Relaxed structures: Ba3Mn2CoO9

One point defect at a time was put into Ba3Mn2CoO9: O vacancy (site 2 of 3); Co-on-Mn antisite (site 2 of 2); Ba vacancy (site 1 of 3). The perfect cell has 30 atoms. Its lattice was held, and the atoms relaxed.

Ba3Mn2CoO9 (R3m), spin-polarized, relaxed in r2SCAN:
{"group": "R3m", "cell": {"a": 5.645, "c": 20.778}, "sites": [["Ba", "3a", 0, 0, 0.0005], ["Ba", "3a", 0, 0, 0.2171], ["Ba", "3a", 0, 0, 0.7828], ["Co", "3a", 0, 0, 0.4998], ["Mn", "3a", 0, 0, 0.3814], ["Mn", "3a", 0, 0, 0.6186], ["O", "9b", 0.0416, 0.5208, 0.2246], ["O", "9b", 0.1668, 0.3336, 0.3334], ["O", "9b", 0.1867, 0.3733, 0.1087]]}

A neutral O vacancy (site 2 of 3) in Ba3Mn2CoO9 (R3m), 30-atom cell, spin-polarized, relaxed in r2SCAN:
29
Lattice="5.6454 0 0 -2.8227 -4.889 0 -2.8227 1.6297 -13.8523" pbc="T T T"
O -4.164 -0.855 -13.774
Ba -2.781 1.605 -13.677
Mn 0.016 -0.009 -12.836
O -1.251 0.722 -11.705
O -0.016 -1.438 -11.636
O 1.238 0.733 -11.636
Ba -2.819 -1.632 -11.293
Co -0.016 0.009 -10.406
Ba -0.008 -3.255 -9.296
O -2.84 -3.441 -9.167
O -1.263 -0.709 -9.167
O 1.23 -0.71 -9.193
Mn -0.005 0.003 -7.96
Ba -2.818 -1.633 -6.986
O 0.037 -1.649 -6.925
O -1.395 0.805 -6.868
O 1.447 0.792 -6.925
Mn -0.025 -3.245 -5.905
O -1.343 -2.484 -4.775
Ba 0.009 -0.005 -4.681
O 1.211 -2.535 -4.576
O 2.8 0.218 -4.576
Co -0.078 -3.214 -3.428
Ba 2.773 -1.601 -2.507
O -1.233 -3.972 -2.205
O 0.001 -1.835 -2.205
Mn -0.073 -3.217 -0.897
O 1.513 -2.543 -0.164
O 2.959 -0.039 -0.164

A neutral O vacancy (site 2 of 3) in Ba3Mn2CoO9 (R3m), 30-atom cell, spin-polarized, relaxed in PBEsol:
29
Lattice="5.5824 0 0 -2.7912 -4.8345 0 -2.7912 1.6115 -13.7479" pbc="T T T"
O -4.104 -0.854 -13.623
Ba -2.744 1.584 -13.583
Mn 0.025 -0.014 -12.778
O -1.247 0.72 -11.603
O -0.021 -1.433 -11.527
O 1.23 0.735 -11.527
Ba -2.789 -1.613 -11.247
Co -0.018 0.01 -10.336
Ba -0.006 -3.22 -9.233
O -2.808 -3.397 -9.109
O -1.253 -0.704 -9.109
O 1.226 -0.708 -9.133
Mn 0.003 -0.002 -7.88
Ba -2.782 -1.617 -6.909
O 0.039 -1.625 -6.88
O 1.427 0.779 -6.88
O -1.371 0.792 -6.822
Mn -0.015 -3.214 -5.847
O -1.334 -2.453 -4.74
Ba 0.004 -0.002 -4.616
O 1.211 -2.503 -4.545
O 2.773 0.203 -4.545
Co -0.082 -3.176 -3.379
Ba 2.74 -1.582 -2.489
O -1.266 -3.907 -2.194
O -0.041 -1.784 -2.194
Mn -0.055 -3.191 -0.926
O 1.515 -2.506 -0.163
O 2.928 -0.059 -0.163

A neutral Co-on-Mn antisite (site 2 of 2) in Ba3Mn2CoO9 (R3m), 30-atom cell, spin-polarized, relaxed in r2SCAN:
30
Lattice="5.6454 0 0 -2.8227 -4.889 0 -2.8227 1.6297 -13.8523" pbc="T T T"
O -2.823 -3.25 -13.846
O -4.226 -0.82 -13.846
O -1.42 -0.82 -13.846
Mn 0 0 -12.866
O 0 -1.431 -11.597
O -1.239 0.715 -11.597
O 1.239 0.715 -11.597
Ba -2.823 -1.63 -11.492
Co 0 0 -10.397
Ba 0 -3.259 -9.349
O -2.823 -3.464 -9.187
O -1.234 -0.712 -9.187
O 1.234 -0.712 -9.187
Mn 0 0 -7.927
O 0 -1.628 -6.92
Ba 2.823 -1.63 -6.922
O -1.41 0.814 -6.92
O 1.41 0.814 -6.92
Mn 0 -3.259 -5.919
O -1.241 -2.543 -4.658
O 1.241 -2.543 -4.658
O 2.823 0.196 -4.658
Ba 0 0 -4.527
Co 0 -3.259 -3.454
Ba 2.823 -1.63 -2.395
O -1.232 -3.97 -2.243
O 1.232 -3.97 -2.243
O 0 -1.837 -2.243
Co 0 -3.259 -1.022
Ba 0 0 -0.013

A neutral Co-on-Mn antisite (site 2 of 2) in Ba3Mn2CoO9 (R3m), 30-atom cell, spin-polarized, relaxed in PBEsol (doubtful):
30
Lattice="5.5824 0 0 -2.7912 -4.8345 0 -2.7912 1.6115 -13.7479" pbc="T T T"
O -2.791 -3.222 -13.738
O -1.396 -0.806 -13.738
O 1.396 -0.806 -13.738
Ba 2.791 1.612 -13.745
Mn 0 0 -12.769
O 0 -1.431 -11.517
O -1.24 0.716 -11.517
O 1.24 0.716 -11.517
Ba -2.791 -1.612 -11.411
Co 0 0 -10.32
Ba 0 -3.223 -9.282
O -2.791 -3.411 -9.108
O -1.233 -0.712 -9.108
O 1.233 -0.712 -9.108
Mn 0 0 -7.867
Ba -2.791 -1.612 -6.887
O 0 -1.61 -6.868
O -1.395 0.805 -6.868
O 1.395 0.805 -6.868
Mn 0 -3.223 -5.879
O -1.237 -2.509 -4.629
O 1.237 -2.509 -4.629
O 2.791 0.183 -4.629
Ba 0 0 -4.502
Co 0 -3.223 -3.425
Ba 2.791 -1.612 -2.358
O -1.229 -3.933 -2.222
O 1.229 -3.933 -2.222
O 0 -1.804 -2.222
Co 0 -3.223 -1.022

A neutral Ba vacancy (site 1 of 3) in Ba3Mn2CoO9 (R3m), 30-atom cell, spin-polarized, relaxed in r2SCAN:
29
Lattice="5.6454 0 0 -2.8227 -4.889 0 -2.8227 1.6297 -13.8523" pbc="T T T"
Mn 0 0 -12.917
Ba -2.823 -1.63 -11.579
O 0 -1.401 -11.567
O -1.213 0.701 -11.567
O 1.213 0.701 -11.567
Co 0 0 -10.419
Ba 0 -3.259 -9.381
O -2.823 -3.467 -9.189
O -1.232 -0.711 -9.189
O 1.232 -0.711 -9.189
Mn 0 0 -7.923
O 0 -1.627 -6.928
Ba 2.823 -1.63 -6.904
O -1.409 0.814 -6.928
O 1.409 0.814 -6.928
Mn 0 -3.259 -5.929
O -1.242 -2.542 -4.671
O 1.242 -2.542 -4.671
O 2.823 0.196 -4.671
Ba 0 0 -4.468
Co 0 -3.259 -3.447
O -1.202 -3.954 -2.291
O 1.202 -3.954 -2.291
O 0 -1.871 -2.291
Ba 2.823 -1.63 -2.271
Mn 0 -3.259 -0.921
O 0 -4.875 -0.001
O -1.399 -2.452 -0.001
O 1.399 -2.452 -0.001

A neutral Ba vacancy (site 1 of 3) in Ba3Mn2CoO9 (R3m), 30-atom cell, spin-polarized, relaxed in PBEsol:
29
Lattice="5.5824 0 0 -2.7912 -4.8345 0 -2.7912 1.6115 -13.7479" pbc="T T T"
Mn 0 0 -12.811
Ba -2.791 -1.612 -11.452
O 0 -1.399 -11.514
O -1.211 0.699 -11.514
O 1.211 0.699 -11.514
Co 0 0 -10.341
Ba 0 -3.223 -9.314
O -2.791 -3.414 -9.113
O -1.23 -0.71 -9.113
O 1.23 -0.71 -9.113
Mn 0 0 -7.863
O 0 -1.603 -6.882
O -1.389 0.802 -6.882
O 1.389 0.802 -6.882
Ba 2.791 -1.612 -6.837
Mn 0 -3.223 -5.889
O -1.244 -2.505 -4.65
O 1.244 -2.505 -4.65
O 2.791 0.175 -4.65
Ba 0 0 -4.429
Co 0 -3.223 -3.427
Ba 2.791 -1.612 -2.28
O -1.188 -3.909 -2.245
O 1.188 -3.909 -2.245
O 0 -1.851 -2.245
Mn 0 -3.223 -0.877
O 0 -4.806 -0.004
O -1.371 -2.432 -0.004
O 1.371 -2.432 -0.004
